Relaxed structures from a DFT study of interstitial O near the interface of amorphous Al2O3 on amorphous InGa3Zn2O8

They can include metastable forms and reference structures, such as a clean host or a free molecule. Learned potentials proposed many of the starting structures, and made any amorphous part.

A periodic cell (Al52Ga30In10O159Zn20, charge -1, net moment 1 μB), relaxed in HSE06:
271
Lattice="11 0 0 0 11 0 0 0 25.3497" pbc="T T T"
In 2.492 3.847 0.309
Ga 8.304 3.937 0.281
O 7.809 9.307 0.255
O 0.268 9.872 0.297
Zn 7.287 0.216 0.603
Zn 3.593 0.684 0.678
O 5.577 7.129 0.732
Ga 5.495 5.173 0.941
Ga 3.391 7.264 0.987
Ga 9.547 9.08 0.956
O 3.635 5.403 1.105
O 5.803 3.136 1.202
O 8.865 5.493 1.216
In 10.907 6.155 1.222
O 1.477 7.672 1.18
O 8.944 2.856 1.643
O 0.317 0.977 1.742
O 2.944 2.301 1.67
Zn 10.895 2.864 1.66
O 3.269 10.129 1.77
Zn 1.438 9.647 1.888
O 6.236 0.324 2.233
O 8.959 10.488 2.183
O 0.631 4.485 2.389
O 9.856 7.779 2.354
Ga 6.05 2.08 2.632
O 3.884 7.787 2.744
O 5.937 5.469 2.787
Zn 8.286 6.425 2.828
Ga 10.273 0.359 3.127
O 7.197 7.981 3.124
Zn 8.643 3.701 3.294
Ga 5.567 7.251 3.28
Ga 2.803 2.02 3.448
Ga 3.838 9.901 3.477
In 7.274 9.986 3.483
O 0.374 9.822 3.597
O 4.639 2.528 3.865
Zn 4.735 4.553 3.919
O 7.264 2.436 3.974
O 0.944 6.732 3.951
Ga 10.703 8.075 3.974
Ga 1.223 4.822 4.091
O 2.857 0.373 4.166
O 10.002 1.777 4.318
Zn 2.799 7.133 4.319
O 8.663 5.239 4.358
O 5.401 9.76 4.413
O 1.737 2.953 4.576
O 3.076 5.193 4.691
O 2.939 8.926 5.023
O 8.573 10.647 4.993
O 5.084 7.206 5.127
Zn 1.576 10.342 5.117
Ga 8.3 1.497 5.229
Ga 5.472 2.447 5.565
O 5.886 4.252 5.642
O 10.016 8.016 5.649
O 0.504 4.681 5.843
Zn 10.704 2.881 5.86
Ga 4.594 8.841 5.964
O 6.633 1.162 6.149
In 7.789 4.957 6.251
Zn 4.793 5.859 6.413
O 8.755 2.836 6.518
In 2.433 3.859 6.512
Zn 10.73 6.328 6.59
O 4.036 2.437 6.744
In 9.1 9.559 6.727
O 0.569 10.292 6.71
O 4.527 10.427 6.999
O 7.081 9.167 7.257
Ga 6.293 10.809 7.386
O 0.961 2.464 7.46
O 9.178 5.72 7.496
O 1.318 7.056 7.48
O 3.621 5.082 7.745
O 6.294 6.018 7.657
Zn 1.498 0.593 7.773
O 4.209 8.035 7.784
Ga 0.849 8.747 7.783
O 8.859 0.246 8.118
Ga 4.435 1.914 8.452
In 8.037 2.202 8.497
O 10.111 8.825 8.479
O 6.114 1.153 8.715
Zn 2.856 6.69 8.706
Ga 3.854 9.769 8.671
In 6.166 7.82 8.788
O 3.146 0.725 8.887
Ga 5.43 4.828 8.935
O 2.03 9.517 8.914
O 7.112 3.985 9.033
Ga 0.37 2.74 9.223
Zn 8.777 5.115 9.259
O 9.65 3.215 9.551
O 5.465 9.69 9.644
O 0.256 0.878 9.719
O 4.481 3.294 9.655
Ga 9.592 10.955 9.824
O 1.595 3.957 9.864
Ga 9.491 7.912 9.934
O 4.861 6.291 9.973
O 7.77 7.328 9.985
Zn 1.927 0.044 10.367
O 10.039 6.236 10.403
Zn 6.293 0.238 10.569
O 8.215 1.025 10.586
O 2.077 6.909 10.633
Ga 3.077 3.351 10.836
O 9.794 9.481 10.999
In 0.711 5.398 11.218
O 2.983 9.791 11.337
O 2.453 1.745 11.509
In 9.177 2.605 11.699
Zn 7.861 6.321 11.755
Ga 4.463 6.358 11.775
Ga 2.198 8.271 11.896
O 3.579 4.662 12.047
O 5.333 1.018 12.074
O 10.994 3.554 12.091
O 8.193 4.452 12.134
O 6.094 6.918 12.422
Zn 3.694 0.144 12.527
O 10.317 1.057 12.811
Ga 1.093 1.533 12.802
Ga 9.871 9.117 12.86
O 3.511 7.467 12.967
O 8.517 7.856 12.972
O 0.638 8.334 13.001
O 0.652 5.665 13.31
Ga 6.213 1.855 13.413
O 2.002 0.056 13.516
O 8.054 2.1 13.613
Ga 6.763 8.251 13.554
O 6.015 3.664 13.686
Zn 4.136 4.133 13.781
Al 7.847 4.098 13.83
O 6.594 10.045 13.795
Al 0.178 4.071 13.872
O 1.409 2.795 14.032
Al 0.721 7.08 14.295
O 9.735 10.038 14.444
Ga 9.47 0.953 14.579
O 9.544 4.016 14.589
O 7.528 5.626 14.778
Al 3.77 7.506 14.805
O 4.233 5.718 15.013
O 5.553 1.367 15.12
O 5.787 7.624 15.093
O 3.423 9.295 15.102
Al 2.076 10.488 15.155
O 2.127 6.825 15.263
Al 6.513 10.85 15.333
O 10.361 7.31 15.358
O 3.343 3.452 15.516
Al 5.91 5.804 15.616
Al 8.789 6.523 15.74
Al 1.531 2.527 15.815
O 0.858 4.313 15.821
O 8.104 0.388 15.922
O 10.588 1.921 15.853
Al 2.563 5.152 15.863
O 2.366 0.978 16.039
Al 9.994 9.032 15.963
O 0.738 9.683 16.026
O 8.298 8.248 16.073
Al 4.852 2.718 16.159
Al 9.88 3.568 16.374
O 5.889 4.143 16.462
O 5.779 9.807 16.518
Al 6.634 8.226 16.736
Al 4.122 9.339 16.753
O 9.074 5.19 16.909
O 8.186 2.881 16.965
O 6.777 6.387 17.148
O 4.128 7.636 17.061
Al 7.403 4.433 17.351
Al 8.074 1.221 17.492
O 2.65 5.313 17.601
O 2.981 10.229 17.622
O 4.439 1.974 17.651
O 1.654 2.596 17.749
Al 1.242 9.672 17.756
Al 2.808 1.061 17.911
O 10.277 9.177 18.044
O 10.449 3.509 18.19
Al 2.96 6.961 18.205
O 1.518 8.001 18.209
O 6.653 0.599 18.336
Al 1.298 4.359 18.386
O 9.483 0.859 18.496
O 6.927 8.541 18.455
O 1.013 0.241 18.589
Al 0.064 1.844 18.577
O 0.24 5.793 18.58
Al 10.846 7.511 18.849
Al 9.574 5.116 18.894
Al 7.349 6.843 18.917
O 9.101 6.922 18.98
O 7.634 4.824 19.054
Al 5.275 1.565 19.198
Al 9.564 10.283 19.344
Al 6.471 10.046 19.399
O 3.558 0.943 19.623
O 4.81 9.338 19.657
O 3.541 6.727 19.834
O 6.149 2.9 20.081
O 1.931 4.244 20.068
O 6.098 6.46 20.099
O 8.068 10.05 20.214
O 0.65 1.937 20.262
Al 1.084 0.203 20.512
Al 6.277 4.701 20.537
O 5.819 0.464 20.639
O 9.877 4.851 20.627
O 0.192 7.736 20.573
Al 4.973 7.796 20.643
O 2.225 9.803 20.602
Al 3.918 10.513 20.663
O 10.522 10.392 20.777
Al 2.996 5.4 20.953
O 4.579 4.579 21.307
Al 1.368 3.123 21.372
Al 10.96 6.128 21.352
Al 6.639 1.865 21.491
Al 1.809 8.227 21.507
O 6.306 8.61 21.612
O 1.706 6.356 21.78
O 3.648 8.143 21.902
Al 7.693 9.552 21.881
O 8.338 2.279 22.004
O 7.379 4.825 22.013
Al 9.132 4.088 22.138
O 2.817 2.269 22.167
O 1.078 0.353 22.319
O 10.972 3.518 22.385
O 4.014 10.856 22.494
O 2.416 4.356 22.61
Al 10.695 10.172 22.594
Al 4.111 3.465 22.667
O 9.176 9.04 22.71
O 5.661 2.474 22.833
O 9.947 6.107 22.762
O 7.191 0.026 22.89
O 0.88 8.815 23.041
Al 2.573 0.741 23.051
Al 6.694 5.689 23.408
O 5.117 6.347 23.404
Al 8.498 1.284 23.478
Al 4.28 7.846 23.487
Al 5.468 10.72 23.509
Al 9.312 7.474 23.568
O 10.01 0.43 23.9
O 7.654 7.062 24.036
Al 0.013 3.913 24.069
O 9.241 3.889 24.052
O 5.437 9.073 24.162
O 4.115 3.357 24.465
O 2.935 7.953 24.633
O 2.156 0.521 24.714
Al 5.765 2.549 24.732
O 6.646 4.556 24.836
Al 1.1 8.36 24.781
O 5.231 0.767 24.923
O 7.566 1.866 24.864
O 0.895 5.108 25.013
O 10.301 7.707 25.019
O 0.55 2.565 25.089
Al 6.627 8.109 25.063
Al 0.432 0.722 25.225

A periodic cell (Al52Ga30In10O159Zn20, charge -2), relaxed in HSE06:
271
Lattice="11 0 0 0 11 0 0 0 25.3497" pbc="T T T"
In 2.511 3.844 0.206
Ga 8.303 3.855 0.264
O 7.803 9.296 0.266
O 0.254 9.863 0.292
Zn 7.197 0.189 0.566
Zn 3.607 0.729 0.677
Ga 5.533 5.135 0.934
O 5.805 7.087 0.917
O 3.666 5.4 1.023
Ga 3.212 7.2 1.003
Ga 9.534 9.078 0.966
O 5.808 3.109 1.19
In 10.823 6.124 1.206
O 1.387 7.66 1.194
O 8.804 5.434 1.252
O 8.996 2.811 1.635
Zn 10.953 2.869 1.631
O 0.338 0.969 1.716
O 2.923 2.347 1.668
O 3.27 10.191 1.812
Zn 1.444 9.704 1.868
O 8.966 10.463 2.21
O 6.247 0.33 2.255
O 0.556 4.512 2.432
O 9.835 7.759 2.367
Ga 6.063 2.09 2.642
O 3.847 7.758 2.664
O 5.941 5.394 2.796
Zn 8.274 6.421 2.863
Ga 5.574 7.231 3.017
Ga 10.279 0.375 3.097
Zn 8.68 3.715 3.25
O 7.202 7.963 3.26
Ga 2.791 2.069 3.444
Ga 3.833 10 3.515
In 7.278 9.979 3.496
O 0.376 9.832 3.583
O 4.642 2.535 3.873
O 7.285 2.463 3.97
Zn 4.738 4.575 3.963
O 0.99 6.765 3.991
Ga 10.724 8.08 3.963
Ga 1.205 4.859 4.107
O 2.831 0.441 4.207
O 10.017 1.759 4.318
Zn 2.873 7.145 4.317
O 8.698 5.221 4.368
O 5.398 9.834 4.433
O 1.704 2.974 4.579
O 3.064 5.174 4.708
O 4.995 7.214 5.023
O 2.938 8.975 4.989
O 8.548 10.66 5.021
Zn 1.55 10.358 5.106
Ga 8.31 1.515 5.218
Ga 5.462 2.46 5.573
O 10.04 8.037 5.647
O 5.889 4.259 5.673
Zn 10.734 2.882 5.831
O 0.505 4.7 5.867
Ga 4.6 8.844 5.922
O 6.643 1.201 6.165
In 7.806 4.947 6.245
Zn 4.817 5.929 6.391
O 8.781 2.841 6.515
In 2.443 3.887 6.508
Zn 10.731 6.348 6.593
In 9.108 9.568 6.727
O 0.578 10.303 6.723
O 4.026 2.441 6.751
O 4.53 10.428 6.989
O 7.088 9.181 7.264
Ga 6.293 10.82 7.359
O 0.972 2.478 7.461
O 9.174 5.742 7.498
O 1.323 7.059 7.496
O 6.305 6.05 7.642
O 3.657 5.102 7.736
Zn 1.517 0.615 7.754
O 4.218 8.037 7.755
Ga 0.856 8.753 7.787
O 8.871 0.253 8.123
Ga 4.437 1.916 8.456
In 8.035 2.203 8.481
O 10.117 8.826 8.479
O 6.112 1.145 8.716
Zn 2.867 6.7 8.708
Ga 3.861 9.766 8.651
In 6.171 7.834 8.784
O 3.148 0.723 8.883
Ga 5.411 4.842 8.894
O 2.045 9.502 8.924
O 7.098 3.991 8.988
Ga 0.367 2.747 9.217
Zn 8.769 5.118 9.251
O 9.644 3.22 9.548
O 0.258 0.888 9.724
O 4.478 3.301 9.652
O 5.449 9.68 9.657
Ga 9.595 10.966 9.829
O 1.592 3.963 9.865
Ga 9.493 7.917 9.933
O 4.854 6.299 9.961
O 7.77 7.341 9.988
Zn 1.928 0.041 10.358
O 10.032 6.237 10.405
Zn 6.288 0.235 10.565
O 8.211 1.028 10.588
O 2.071 6.909 10.638
Ga 3.075 3.354 10.835
O 9.8 9.487 10.999
In 0.704 5.399 11.222
O 2.966 9.796 11.353
O 2.455 1.746 11.509
In 9.179 2.606 11.699
Zn 7.864 6.328 11.755
Ga 4.464 6.361 11.766
Ga 2.19 8.27 11.904
O 3.579 4.666 12.044
O 5.328 1.018 12.069
O 10.995 3.555 12.093
O 8.19 4.454 12.126
O 6.094 6.923 12.416
Zn 3.689 0.146 12.533
O 10.318 1.054 12.805
Ga 1.095 1.532 12.805
Ga 9.871 9.126 12.862
O 3.512 7.467 12.962
O 8.514 7.869 12.962
O 0.631 8.335 13.008
O 0.627 5.672 13.31
Ga 6.21 1.858 13.406
O 2.002 0.059 13.529
O 8.05 2.096 13.604
Ga 6.762 8.255 13.554
O 6.014 3.669 13.674
Zn 4.129 4.14 13.783
Al 7.848 4.104 13.825
O 6.592 10.05 13.795
Al 0.179 4.071 13.883
O 1.416 2.796 14.03
Al 0.702 7.081 14.306
O 9.738 10.044 14.447
Ga 9.469 0.957 14.577
O 9.537 3.999 14.582
O 7.53 5.639 14.762
Al 3.763 7.505 14.798
O 4.231 5.722 15.012
O 5.552 1.372 15.111
O 5.776 7.629 15.086
O 3.417 9.289 15.103
Al 2.076 10.492 15.172
O 2.121 6.825 15.254
Al 6.51 10.855 15.335
O 10.35 7.315 15.378
O 3.341 3.463 15.517
Al 5.911 5.807 15.605
O 10.59 1.921 15.838
Al 1.528 2.534 15.823
O 0.85 4.318 15.799
Al 8.768 6.534 15.766
O 8.105 0.387 15.925
Al 2.553 5.16 15.874
O 2.368 0.989 16.043
Al 9.988 9.045 15.979
O 0.737 9.687 16.035
O 8.282 8.268 16.06
Al 4.851 2.724 16.151
Al 9.883 3.559 16.377
O 5.898 4.145 16.442
O 5.764 9.812 16.511
Al 6.621 8.232 16.731
Al 4.112 9.328 16.759
O 9.072 5.173 16.894
O 8.186 2.869 16.965
O 6.787 6.392 17.123
O 4.126 7.632 17.084
Al 7.404 4.418 17.347
Al 8.087 1.212 17.503
O 4.451 1.984 17.641
O 2.643 5.325 17.606
O 2.971 10.231 17.61
O 1.657 2.607 17.757
Al 1.238 9.682 17.775
Al 2.811 1.067 17.917
O 10.267 9.195 18.028
O 10.445 3.507 18.197
O 1.521 8.009 18.238
O 6.659 0.587 18.333
Al 2.971 6.955 18.259
O 6.91 8.538 18.445
O 9.486 0.863 18.52
Al 1.334 4.367 18.453
O 1.017 0.249 18.616
Al 0.079 1.859 18.638
O 0.249 5.795 18.615
Al 10.828 7.521 18.834
Al 9.573 5.112 18.882
Al 7.341 6.838 18.904
O 9.091 6.916 18.893
O 7.622 4.829 19.039
Al 5.285 1.565 19.189
Al 6.465 10.04 19.396
Al 9.565 10.278 19.364
O 3.6 0.916 19.587
O 4.815 9.328 19.689
O 3.573 6.705 19.871
O 6.154 2.902 20.065
O 1.984 4.245 20.092
O 6.13 6.479 20.124
O 8.059 10.004 20.217
O 0.7 1.966 20.303
Al 1.082 0.239 20.571
O 5.834 0.462 20.643
Al 6.267 4.708 20.555
O 9.842 4.881 20.616
O 0.046 7.833 20.55
O 2.229 9.831 20.636
Al 4.952 7.777 20.671
Al 3.939 10.529 20.681
O 10.498 10.453 20.803
Al 2.966 5.401 21.117
Al 10.919 6.189 21.302
O 4.631 4.599 21.363
Al 6.636 1.882 21.481
Al 1.496 3.145 21.462
Al 1.772 8.248 21.498
O 1.629 6.464 21.667
O 6.27 8.601 21.688
O 3.629 8.095 21.939
Al 7.679 9.528 21.891
O 8.337 2.265 22.003
O 7.388 4.819 22.02
O 2.89 2.057 22.067
Al 9.157 4.099 22.134
O 1.053 0.312 22.386
O 10.987 3.518 22.362
O 4.043 10.742 22.528
Al 4.024 3.383 22.632
O 2.495 4.333 22.581
Al 10.666 10.161 22.607
O 9.164 9.024 22.714
O 5.658 2.437 22.825
O 9.956 6.096 22.753
O 7.206 10.986 22.924
Al 2.596 0.65 23.048
O 0.843 8.8 23.05
Al 6.679 5.662 23.413
Al 8.492 1.27 23.473
Al 4.257 7.857 23.53
Al 5.493 10.659 23.528
O 5.135 6.383 23.59
Al 9.308 7.454 23.555
O 9.992 0.421 23.919
Al 0.04 3.93 24.034
O 7.667 7.028 24.029
O 9.265 3.894 24.053
O 5.424 9.042 24.255
O 4.107 3.244 24.45
O 2.179 0.487 24.728
Al 5.774 2.531 24.698
O 2.894 7.956 24.667
O 6.644 4.502 24.815
Al 1.05 8.352 24.78
O 5.278 0.726 24.943
O 7.579 1.876 24.863
O 0.883 5.115 25.032
O 10.265 7.693 25.026
O 0.582 2.568 25.056
Al 6.651 8.056 25.076
Al 0.441 0.72 25.188

A periodic cell (Al52Ga30In10O159Zn20, charge -2), relaxed in HSE06:
271
Lattice="11 0 0 0 11 0 0 0 25.3497" pbc="T T T"
O 7.728 9.308 0.235
Ga 8.243 4.019 0.31
O 0.224 9.927 0.341
In 2.411 3.893 0.392
Zn 7.109 0.166 0.559
Zn 3.497 0.698 0.686
O 5.522 7.197 0.705
Ga 5.43 5.242 0.925
Ga 3.439 7.387 0.904
Ga 9.473 9.096 0.949
O 3.582 5.491 1.046
O 1.476 7.7 1.138
O 5.754 3.171 1.214
O 8.865 5.556 1.195
In 10.912 6.194 1.163
O 2.914 2.331 1.688
O 8.832 2.921 1.682
Zn 10.784 2.899 1.73
O 0.254 1.018 1.817
O 3.205 10.152 1.779
Zn 1.383 9.635 1.926
O 8.926 10.474 2.21
O 6.184 0.328 2.254
O 0.662 4.511 2.347
O 9.851 7.794 2.341
Ga 6.011 2.086 2.628
O 3.874 7.835 2.727
O 5.887 5.498 2.763
Zn 8.293 6.45 2.83
O 7.186 7.986 3.145
Ga 10.222 0.348 3.182
Ga 5.545 7.277 3.283
Zn 8.55 3.705 3.361
Ga 2.772 2.022 3.464
Ga 3.81 9.901 3.473
In 7.249 9.995 3.493
O 0.349 9.829 3.638
O 4.607 2.535 3.868
Zn 4.721 4.559 3.92
O 0.922 6.742 3.939
O 7.197 2.408 4.015
Ga 10.674 8.079 3.977
Ga 1.206 4.834 4.083
O 2.834 0.376 4.178
O 9.951 1.805 4.34
Zn 2.782 7.142 4.284
O 8.608 5.26 4.378
O 5.377 9.76 4.41
O 1.704 2.963 4.576
O 3.054 5.202 4.673
O 2.918 8.926 5.019
O 8.572 10.653 4.997
O 5.058 7.206 5.124
Zn 1.571 10.351 5.16
Ga 8.27 1.492 5.272
Ga 5.472 2.44 5.56
O 5.867 4.256 5.631
O 9.955 7.998 5.632
O 0.476 4.691 5.834
Zn 10.663 2.897 5.903
Ga 4.572 8.842 5.962
O 6.615 1.152 6.201
In 7.753 4.974 6.29
Zn 4.756 5.853 6.403
O 8.719 2.846 6.544
In 2.4 3.839 6.517
Zn 10.709 6.343 6.589
O 4.029 2.441 6.739
In 9.091 9.553 6.736
O 0.554 10.27 6.742
O 4.508 10.422 6.996
O 7.069 9.16 7.253
Ga 6.266 10.79 7.449
O 0.938 2.46 7.477
O 9.168 5.724 7.515
O 1.31 7.063 7.457
O 6.261 6.015 7.646
O 3.594 5.073 7.734
O 4.177 8.029 7.778
Ga 0.851 8.739 7.835
Zn 1.406 0.559 7.897
O 8.856 0.236 8.139
Ga 4.414 1.917 8.448
In 8.013 2.186 8.529
O 10.093 8.774 8.458
Zn 2.832 6.669 8.695
Ga 3.823 9.765 8.664
O 6.088 1.156 8.758
In 6.136 7.814 8.781
O 3.145 0.714 8.889
Ga 5.412 4.823 8.943
O 7.098 3.99 9.012
O 2.011 9.518 8.987
Ga 0.376 2.735 9.264
Zn 8.789 5.082 9.269
O 9.643 3.203 9.55
O 5.463 9.703 9.592
O 0.28 0.859 9.719
O 4.455 3.296 9.653
O 1.58 4.003 9.839
Ga 9.442 7.916 9.919
Ga 9.592 10.988 9.854
O 4.861 6.287 9.979
O 7.725 7.35 9.992
O 9.977 6.247 10.436
Zn 2.114 0.113 10.51
Zn 6.193 0.241 10.627
O 8.195 1.04 10.602
O 2.04 6.913 10.567
Ga 3.043 3.371 10.84
O 9.757 9.482 10.98
In 0.688 5.426 11.2
O 3.096 9.753 11.407
O 2.325 1.817 11.466
In 9.177 2.607 11.716
Zn 7.872 6.298 11.738
Ga 4.491 6.339 11.795
Ga 2.236 8.238 11.851
O 3.615 4.649 12.039
O 10.908 3.666 12.082
O 8.121 4.421 12.123
O 5.265 0.843 12.206
O 6.119 6.901 12.431
O 10.337 1.088 12.811
Ga 9.895 9.085 12.815
Ga 1.159 1.438 12.875
O 0.648 8.31 12.916
O 3.509 7.415 12.957
O 8.54 7.823 12.973
Zn 3.905 10.521 13.03
O 0.82 5.654 13.293
Ga 6.182 1.795 13.44
O 8.042 2.091 13.635
Ga 6.794 8.209 13.574
O 1.99 10.997 13.595
O 5.993 3.607 13.7
Al 0.198 4.1 13.845
Zn 4.136 4.135 13.783
Al 7.814 4.062 13.825
O 6.551 9.991 13.846
O 1.416 2.815 13.988
Al 0.832 7.095 14.23
O 9.735 10.02 14.388
Ga 9.466 0.944 14.561
O 9.549 4.104 14.573
O 7.503 5.583 14.784
O 3.57 9.397 14.777
Al 3.841 7.621 14.9
O 4.243 5.753 15.015
O 5.854 7.602 15.129
O 5.545 1.334 15.17
O 10.421 7.26 15.236
O 2.173 6.923 15.296
Al 2.208 10.448 15.271
Al 6.472 10.806 15.389
O 3.353 3.466 15.505
Al 5.905 5.791 15.648
Al 8.879 6.428 15.623
O 10.577 1.954 15.793
Al 1.547 2.571 15.77
O 0.89 4.354 15.768
Al 2.582 5.201 15.803
Al 10.044 8.965 15.83
O 8.096 0.35 15.914
O 2.361 1.03 16.026
O 8.396 8.158 16.035
O 0.742 9.629 16.018
Al 4.836 2.703 16.177
Al 9.858 3.567 16.353
O 5.869 4.13 16.488
O 5.825 9.742 16.599
Al 6.757 8.184 16.717
O 8.165 2.876 16.91
O 9.082 5.2 16.907
O 4.098 7.69 17.049
O 6.768 6.361 17.192
Al 7.404 4.434 17.348
O 2.927 10.197 17.398
Al 8.076 1.216 17.472
O 2.7 5.328 17.537
Al 4.392 9.336 17.527
O 4.413 1.939 17.668
O 1.644 2.614 17.705
Al 1.2 9.618 17.753
Al 2.773 1.048 17.877
O 10.404 3.483 18.147
Al 2.962 6.936 18.182
O 10.35 9.119 18.165
O 1.535 7.973 18.268
O 6.671 0.614 18.37
O 9.55 0.862 18.392
Al 1.432 4.352 18.379
O 7.102 8.512 18.433
Al 0.086 1.869 18.524
O 1.054 0.238 18.562
O 0.283 5.713 18.619
Al 9.605 5.024 18.919
Al 10.903 7.431 18.949
Al 7.421 6.789 18.956
O 7.652 4.753 19.061
O 9.171 6.838 19.123
Al 5.229 1.484 19.209
O 4.828 9.372 19.266
Al 9.675 10.347 19.319
Al 6.622 9.968 19.474
O 3.517 0.826 19.619
O 3.582 6.825 19.814
O 2.209 4.201 19.937
O 6.081 6.376 20.056
O 0.672 2 20.203
O 6.01 2.843 20.181
O 8.202 10.395 20.224
Al 1.171 0.27 20.484
Al 5.085 7.837 20.451
O 5.744 0.344 20.647
Al 6.189 4.648 20.585
O 2.23 9.789 20.623
O 9.851 4.674 20.661
O 0.405 7.437 20.696
O 10.652 10.326 20.746
Al 3.964 10.412 20.787
O 6.657 8.687 20.962
Al 2.924 5.612 21.053
Al 1.233 3.334 21.3
Al 6.573 1.736 21.535
O 4.454 4.654 21.493
Al 10.932 5.886 21.459
Al 1.688 8.358 21.559
O 4.33 8.861 21.698
Al 7.762 9.684 21.799
O 1.401 5.067 21.937
O 8.253 2.223 22.008
O 7.316 4.779 22.022
Al 9.038 3.918 22.134
O 2.735 7.099 22.2
O 1.062 0.452 22.278
O 2.595 2.62 22.348
O 3.91 0.189 22.542
O 10.8 3.244 22.453
Al 10.688 10.296 22.587
Al 4.137 3.401 22.685
O 9.17 9.124 22.683
O 7.097 0.07 22.847
O 9.887 6.137 22.785
O 5.623 2.425 22.878
Al 2.45 1 23.082
O 0.813 8.937 23.064
Al 4.071 7.898 23.198
O 5.202 6.582 23.327
Al 6.683 5.742 23.381
Al 8.445 1.305 23.524
Al 9.304 7.544 23.541
Al 5.331 10.806 23.519
O 9.965 0.464 23.913
O 7.65 7.121 23.985
O 5.396 9.153 24.048
O 9.128 3.885 24.066
Al 10.909 3.866 24.064
O 4.051 3.445 24.464
O 2.939 8.181 24.613
O 2.058 0.636 24.731
Al 5.712 2.578 24.783
O 6.58 4.626 24.839
Al 1.093 8.466 24.789
O 7.489 1.855 24.89
O 0.847 5.087 24.946
Al 6.513 8.138 24.928
O 5.164 0.805 24.988
O 10.28 7.775 25.004
O 0.415 2.592 25.181
Al 0.356 0.766 25.303
